Relaxed structures: Hf2Pt

In Hf2Pt, one Hf atom in 16 (14-fold site) was replaced by Sc, Ti or Zr. All runs used one cell of 24 atoms, in which the atoms and the lattice relaxed.

Hf2Pt (Fd-3m), relaxed in PBEsol:
{"group": "Fd-3m", "origin": 2, "cell": {"a": 12.357}, "sites": [["Hf", "16c", 0, 0, 0], ["Hf", "48f", 0.0614, 0.375, 0.875], ["Pt", "32e", 0.0276, 0.0276, 0.2224]]}

Sc substituting for Hf (14-fold site) in Hf2Pt (Fd-3m), 1 in 16, relaxed in r2SCAN:
{"group": "Imm2", "cell": {"a": 8.8, "b": 8.809, "c": 12.434}, "sites": [["Hf", "2a", 0, 0, 0.1878], ["Hf", "2a", 0, 0, 0.8153], ["Hf", "2b", 0, 0.5, 0.9361], ["Hf", "4c", 0.2461, 0, 0.6236], ["Hf", "4d", 0, 0.2537, 0.3752], ["Hf", "8e", 0.1862, 0.1868, 0.0009], ["Hf", "8e", 0.1862, 0.3134, 0.7501], ["Pt", "4c", 0.194, 0, 0.401], ["Pt", "4c", 0.1985, 0.5, 0.3477], ["Pt", "4d", 0, 0.1979, 0.5981], ["Pt", "4d", 0, 0.3061, 0.1516], ["Sc", "2b", 0, 0.5, 0.5624]]}

Sc substituting for Hf (14-fold site) in Hf2Pt (Fd-3m), 1 in 16, relaxed in PBEsol:
{"group": "Imm2", "cell": {"a": 8.733, "b": 8.748, "c": 12.336}, "sites": [["Hf", "2a", 0, 0, 0.1885], ["Hf", "2a", 0, 0, 0.816], ["Hf", "2b", 0, 0.5, 0.9363], ["Hf", "4c", 0.2441, 0, 0.6229], ["Hf", "4d", 0, 0.2555, 0.3747], ["Hf", "8e", 0.1859, 0.1868, 0.0013], ["Hf", "8e", 0.1864, 0.3133, 0.7506], ["Pt", "4c", 0.1907, 0, 0.4014], ["Pt", "4c", 0.1979, 0.5, 0.3463], ["Pt", "4d", 0, 0.1981, 0.5968], ["Pt", "4d", 0, 0.3097, 0.1521], ["Sc", "2b", 0, 0.5, 0.5631]]}

Ti substituting for Hf (14-fold site) in Hf2Pt (Fd-3m), 1 in 16, relaxed in r2SCAN:
{"group": "Imm2", "cell": {"a": 8.761, "b": 8.776, "c": 12.436}, "sites": [["Hf", "2a", 0, 0, 0.1887], ["Hf", "2a", 0, 0, 0.8165], ["Hf", "2b", 0, 0.5, 0.4399], ["Hf", "4c", 0.2416, 0.5, 0.8739], ["Hf", "4d", 0, 0.2403, 0.6224], ["Hf", "8e", 0.1846, 0.3141, 0.2507], ["Hf", "8e", 0.1856, 0.1882, 0.0022], ["Pt", "4c", 0.1919, 0.5, 0.6502], ["Pt", "4c", 0.2071, 0, 0.596], ["Pt", "4d", 0, 0.1918, 0.401], ["Pt", "4d", 0, 0.2999, 0.8451], ["Ti", "2b", 0, 0.5, 0.0664]]}

Ti substituting for Hf (14-fold site) in Hf2Pt (Fd-3m), 1 in 16, relaxed in PBEsol:
{"group": "Imm2", "cell": {"a": 8.688, "b": 8.71, "c": 12.355}, "sites": [["Hf", "2a", 0, 0, 0.1889], ["Hf", "2a", 0, 0, 0.8169], ["Hf", "2b", 0, 0.5, 0.4403], ["Hf", "4c", 0.2404, 0.5, 0.8735], ["Hf", "4d", 0, 0.2387, 0.6219], ["Hf", "8e", 0.1844, 0.3141, 0.251], ["Hf", "8e", 0.1856, 0.1882, 0.0027], ["Pt", "4c", 0.1887, 0.5, 0.6509], ["Pt", "4c", 0.2068, 0, 0.5948], ["Pt", "4d", 0, 0.1889, 0.4016], ["Pt", "4d", 0, 0.3003, 0.8437], ["Ti", "2b", 0, 0.5, 0.0661]]}

Zr substituting for Hf (14-fold site) in Hf2Pt (Fd-3m), 1 in 16, relaxed in r2SCAN:
{"group": "Imm2", "cell": {"a": 8.804, "b": 8.816, "c": 12.453}, "sites": [["Hf", "2a", 0, 0, 0.1857], ["Hf", "2a", 0, 0, 0.8124], ["Hf", "2b", 0, 0.5, 0.9354], ["Hf", "4c", 0.2478, 0.5, 0.1252], ["Hf", "4d", 0, 0.2475, 0.3759], ["Hf", "8e", 0.1859, 0.1865, 0.9992], ["Hf", "8e", 0.1872, 0.3126, 0.75], ["Pt", "4c", 0.1954, 0.5, 0.3483], ["Pt", "4c", 0.1978, 0, 0.4017], ["Pt", "4d", 0, 0.1935, 0.5994], ["Pt", "4d", 0, 0.3022, 0.1522], ["Zr", "2b", 0, 0.5, 0.5646]]}

Zr substituting for Hf (14-fold site) in Hf2Pt (Fd-3m), 1 in 16, relaxed in PBEsol:
{"group": "Imm2", "cell": {"a": 8.74, "b": 8.751, "c": 12.351}, "sites": [["Hf", "2a", 0, 0, 0.1854], ["Hf", "2a", 0, 0, 0.8122], ["Hf", "2b", 0, 0.5, 0.9352], ["Hf", "4c", 0.2469, 0.5, 0.1254], ["Hf", "4d", 0, 0.2469, 0.3762], ["Hf", "8e", 0.1861, 0.1864, 0.999], ["Hf", "8e", 0.1871, 0.3127, 0.7497], ["Pt", "4c", 0.1929, 0.5, 0.3477], ["Pt", "4c", 0.1965, 0, 0.4027], ["Pt", "4d", 0, 0.1908, 0.5988], ["Pt", "4d", 0, 0.3033, 0.1532], ["Zr", "2b", 0, 0.5, 0.5644]]}
